Relaxed structures: SrAg6As2

One point defect at a time was put into SrAg6As2: As vacancy; Sr vacancy; Sr-on-Ag antisite (site 3 of 3). The perfect cell has 36 atoms. Its lattice was held, and the atoms relaxed.

A neutral As vacancy in SrAg6As2 (P4/mmm), 36-atom cell, relaxed in r2SCAN:
{"group": "I4mm", "cell": {"a": 8.492, "c": 20.019}, "sites": [["Ag", "2a", 0, 0, 0.4978], ["Ag", "2a", 0, 0, 0.9993], ["Ag", "4b", 0, 0.5, 0.0014], ["Ag", "8c", 0.2491, 0.2491, 0.0001], ["Ag", "8d", 0, 0.2428, 0.4004], ["Ag", "8d", 0, 0.2461, 0.1002], ["Ag", "8d", 0, 0.2482, 0.5979], ["Ag", "8d", 0, 0.2517, 0.9019], ["As", "2a", 0, 0, 0.1874], ["As", "2a", 0, 0, 0.6849], ["As", "2a", 0, 0, 0.8185], ["As", "4b", 0, 0.5, 0.1811], ["As", "4b", 0, 0.5, 0.318], ["Sr", "8c", 0.2496, 0.2496, 0.7476]]}

A neutral As vacancy in SrAg6As2 (P4/mmm), 36-atom cell, relaxed in PBEsol:
{"group": "I4mm", "cell": {"a": 8.396, "c": 19.659}, "sites": [["Ag", "2a", 0, 0, 0.4982], ["Ag", "2a", 0, 0, 0.9996], ["Ag", "4b", 0, 0.5, 0.001], ["Ag", "8c", 0.2494, 0.2494, 0.9999], ["Ag", "8d", 0, 0.2426, 0.3994], ["Ag", "8d", 0, 0.2466, 0.1007], ["Ag", "8d", 0, 0.2488, 0.5988], ["Ag", "8d", 0, 0.2513, 0.9011], ["As", "2a", 0, 0, 0.1868], ["As", "2a", 0, 0, 0.684], ["As", "2a", 0, 0, 0.8179], ["As", "4b", 0, 0.5, 0.1813], ["As", "4b", 0, 0.5, 0.3183], ["Sr", "8c", 0.2491, 0.2491, 0.2483]]}

A neutral Sr vacancy in SrAg6As2 (P4/mmm), 36-atom cell, relaxed in r2SCAN:
{"group": "I4/mmm", "cell": {"a": 8.492, "c": 20.019}, "sites": [["Ag", "4d", 0, 0.5, 0.25], ["Ag", "4e", 0, 0, 0.2503], ["Ag", "8f", 0.25, 0.25, 0.25], ["Ag", "16n", 0, 0.2482, 0.1496], ["Ag", "16n", 0, 0.25, 0.3497], ["As", "16m", 0.2491, 0.2491, 0.0659], ["Sr", "2b", 0, 0, 0.5], ["Sr", "4c", 0, 0.5, 0]]}

A neutral Sr vacancy in SrAg6As2 (P4/mmm), 36-atom cell, relaxed in PBEsol:
{"group": "I4/mmm", "cell": {"a": 8.396, "c": 19.659}, "sites": [["Ag", "4d", 0, 0.5, 0.25], ["Ag", "4e", 0, 0, 0.2507], ["Ag", "8f", 0.25, 0.25, 0.25], ["Ag", "16n", 0, 0.2489, 0.15], ["Ag", "16n", 0, 0.25, 0.3506], ["As", "16m", 0.2477, 0.2477, 0.0663], ["Sr", "2b", 0, 0, 0.5], ["Sr", "4c", 0, 0.5, 0]]}

A neutral Sr-on-Ag antisite (site 3 of 3) in SrAg6As2 (P4/mmm), 36-atom cell, relaxed in r2SCAN:
36
Lattice="0 8.4916 0 -8.4916 0 0 4.2458 4.2458 10.0094" pbc="T T T"
As -6.303 2.123 1.206
As -2.188 2.123 1.206
As -6.379 6.369 1.331
As -2.113 6.369 1.331
Ag -4.246 2.123 2.988
Ag -6.24 4.278 3.027
Ag -2.251 4.278 3.027
Ag -4.246 6.369 2.991
Ag 0 6.369 2.961
Ag -6.24 8.46 3.027
Ag -2.251 8.46 3.027
Sr 0 2.123 3.182
Ag -6.344 6.369 5.01
Ag -2.148 6.369 5.01
Ag -4.246 4.282 5.056
Ag 0 4.475 5.075
Ag 0 8.263 5.075
Ag -4.246 8.455 5.056
Ag -6.129 10.615 5.096
Ag -2.362 10.615 5.096
Ag 0 10.615 6.766
Ag -2.111 4.228 6.988
Ag 2.111 4.228 6.988
Ag -4.246 6.369 6.972
Ag -2.111 8.509 6.988
Ag 2.111 8.509 6.988
Ag 0 6.369 7.149
Ag -4.246 10.615 7.192
As -2.154 6.369 8.605
As 2.154 6.369 8.605
As -2.044 10.615 8.682
As 2.044 10.615 8.682
Sr -4.246 4.22 9.922
Sr -4.246 8.518 9.922
Sr 0 4.242 9.98
Sr 0 8.495 9.98

A neutral Sr-on-Ag antisite (site 3 of 3) in SrAg6As2 (P4/mmm), 36-atom cell, relaxed in PBEsol:
36
Lattice="0 8.3956 0 -8.3956 0 0 4.1978 4.1978 9.8293" pbc="T T T"
As -6.223 2.099 1.188
As -2.172 2.099 1.188
As -6.306 6.297 1.315
As -2.09 6.297 1.315
Ag -4.198 2.099 2.927
Ag -4.198 6.297 2.93
Ag 0 6.297 2.9
Ag -6.176 4.222 2.959
Ag -2.219 4.222 2.959
Ag -6.176 8.371 2.959
Ag -2.219 8.371 2.959
Sr 0 2.099 3.119
Ag -6.279 6.297 4.918
Ag -2.116 6.297 4.918
Ag -4.198 4.228 4.963
Ag 0 4.404 4.978
Ag 0 8.189 4.978
Ag -4.198 8.365 4.963
Ag -6.081 10.494 5.001
Ag -2.314 10.494 5.001
Ag 0 10.494 6.677
Ag -2.09 4.183 6.877
Ag 2.09 4.183 6.877
Ag -4.198 6.297 6.852
Ag -2.09 8.41 6.877
Ag 2.09 8.41 6.877
Ag 0 6.297 7.019
Ag -4.198 10.494 7.066
As -2.128 6.297 8.444
As 2.128 6.297 8.444
As -2.017 10.494 8.52
As 2.017 10.494 8.52
Sr -4.198 4.173 9.748
Sr -4.198 8.42 9.748
Sr 0 4.192 9.802
Sr 0 8.402 9.802
